Relaxed crystal structures

Y3In5S12 (P21/m), relaxed in r2SCAN+rVV10:
{"group": "P2_1/m", "cell": {"a": 10.923, "b": 3.87, "c": 21.184, "beta": 96.37}, "sites": [["Y", "2e", 0.0286, 0.25, 0.4117], ["Y", "2e", 0.7144, 0.25, 0.7153], ["Y", "2e", 0.9121, 0.25, 0.2344], ["In", "2e", 0.244, 0.25, 0.9427], ["In", "2e", 0.3528, 0.25, 0.6672], ["In", "2e", 0.5421, 0.25, 0.1728], ["In", "2e", 0.651, 0.25, 0.527], ["In", "2e", 0.8376, 0.25, 0.8867], ["S", "2e", 0.0636, 0.25, 0.86], ["S", "2e", 0.1307, 0.25, 0.0367], ["S", "2e", 0.1621, 0.25, 0.2099], ["S", "2e", 0.2778, 0.25, 0.3872], ["S", "2e", 0.2944, 0.25, 0.784], ["S", "2e", 0.4222, 0.25, 0.5531], ["S", "2e", 0.4846, 0.25, 0.2894], ["S", "2e", 0.6101, 0.25, 0.844], ["S", "2e", 0.615, 0.25, 0.0595], ["S", "2e", 0.7974, 0.25, 0.3487], ["S", "2e", 0.8754, 0.25, 0.5082], ["S", "2e", 0.9647, 0.25, 0.6846]]}

Bi2S3 (Pnma), relaxed in r2SCAN+rVV10:
{"group": "Pnma", "cell": {"a": 10.605, "b": 4.017, "c": 12.592}, "sites": [["Bi", "4c", 0.0233, 0.25, 0.1469], ["Bi", "4c", 0.1731, 0.25, 0.5356], ["S", "4c", 0.142, 0.25, 0.9589], ["S", "4c", 0.3197, 0.25, 0.7104], ["S", "4c", 0.4605, 0.25, 0.1232]]}
